Relaxed structures: Fm-3m VN(100) on Fm-3m Fe3Al(100)

2 cells of VN(100) on 1 of Fe3Al(100), with [010] along [011]; the film is strained by −0.7% and −0.7% in the plane and +0.6% along its normal. The learned potential PET-MAD placed the film on the substrate, for up to three pairs of terminations. DFT then relaxed up to 6 Å on each side of the interface, with the rest of the substrate held and the rest of the film rigid, and the same atoms of each slab alone.

The interface (4 Al, 12 Fe, 12 N and 12 V atoms), relaxed in r2SCAN+rVV10:
40
Lattice="4.0691 0 0 0 4.0691 0 0 0 35.84" pbc="T T F"
Fe 0 0 6.823
Al 2.035 2.035 6.823
Fe 2.035 0 8.262
Fe 0 2.035 8.262
Al 0 0 9.7
Fe 2.035 2.035 9.7
Fe 2.035 0 11.139
Fe 0 2.035 11.139
Fe 0 0 12.617
Al 2.034 2.035 12.606
Fe 2.034 0 14.081
Fe 0 2.034 14.081
Al 0 0 15.54
Fe 2.034 2.034 15.548
Fe 4.069 2.035 17.04
Fe 2.034 4.069 17.04
V 2.034 2.034 18.832
V 0 0 18.852
N 4.068 2.034 18.921
N 2.035 4.069 18.921
N 0 0 20.941
N 2.034 2.034 20.932
V 4.068 2.036 21.026
V 2.035 4.067 21.024
N 0 2.034 23.097
V 2.035 2.035 23.092
N 2.034 4.069 23.096
V 4.068 4.068 23.1
V 2.033 0.001 25.196
N 4.068 0.001 25.196
N 2.033 2.035 25.196
V 4.068 2.035 25.196
N 0.004 2.031 27.235
N 2.039 4.065 27.235
V 2.038 2.03 27.356
V 0.003 4.064 27.356
V 2.031 0.001 29.159
V 4.066 2.036 29.159
N 0.001 0.002 29.415
N 2.035 2.037 29.415

The slab of Fm-3m Fe3Al(100) alone (4 Al and 12 Fe atoms), relaxed in r2SCAN+rVV10:
16
Lattice="4.0691 0 0 0 4.0691 0 0 0 24" pbc="T T F"
Fe 0 0 6.965
Al 2.035 2.035 6.965
Fe 2.035 0 8.403
Fe 0 2.035 8.403
Al 0 0 9.842
Fe 2.035 2.035 9.842
Fe 2.035 0 11.281
Fe 0 2.035 11.281
Fe 0 0 12.743
Al 2.035 2.034 12.743
Fe 2.033 0 14.195
Fe 0 2.036 14.195
Al 4.064 0.005 15.634
Fe 2.035 2.035 15.642
Fe 0.014 2.045 17.151
Fe 2.025 4.055 17.151

The strained slab of Fm-3m VN(100) alone (12 N and 12 V atoms), relaxed in r2SCAN+rVV10:
24
Lattice="4.0691 0 0 0 4.0691 0 0 0 24" pbc="T T F"
N 2.035 0.026 6.749
N 0.013 2.048 6.751
V 4.058 0.006 7.032
V 2.063 2.082 7.043
N 0.055 0.054 8.943
N 1.977 1.977 8.946
V 3.989 2.106 8.873
V 2.108 3.989 8.87
V 1.989 2.003 11.041
N 4.04 2.096 10.959
N 2.081 4.05 10.959
V 0.072 0.095 11.057
N 0.003 0.012 13.019
V 2.038 0.012 13.019
V 0.003 2.046 13.019
N 2.038 2.046 13.019
N 2.043 0.007 15.058
N 0.009 2.042 15.058
V 0.007 0.006 15.18
V 2.042 2.041 15.18
V 2.035 0.013 16.982
V 0.001 2.047 16.982
N 0.005 0.014 17.238
N 2.04 2.048 17.238
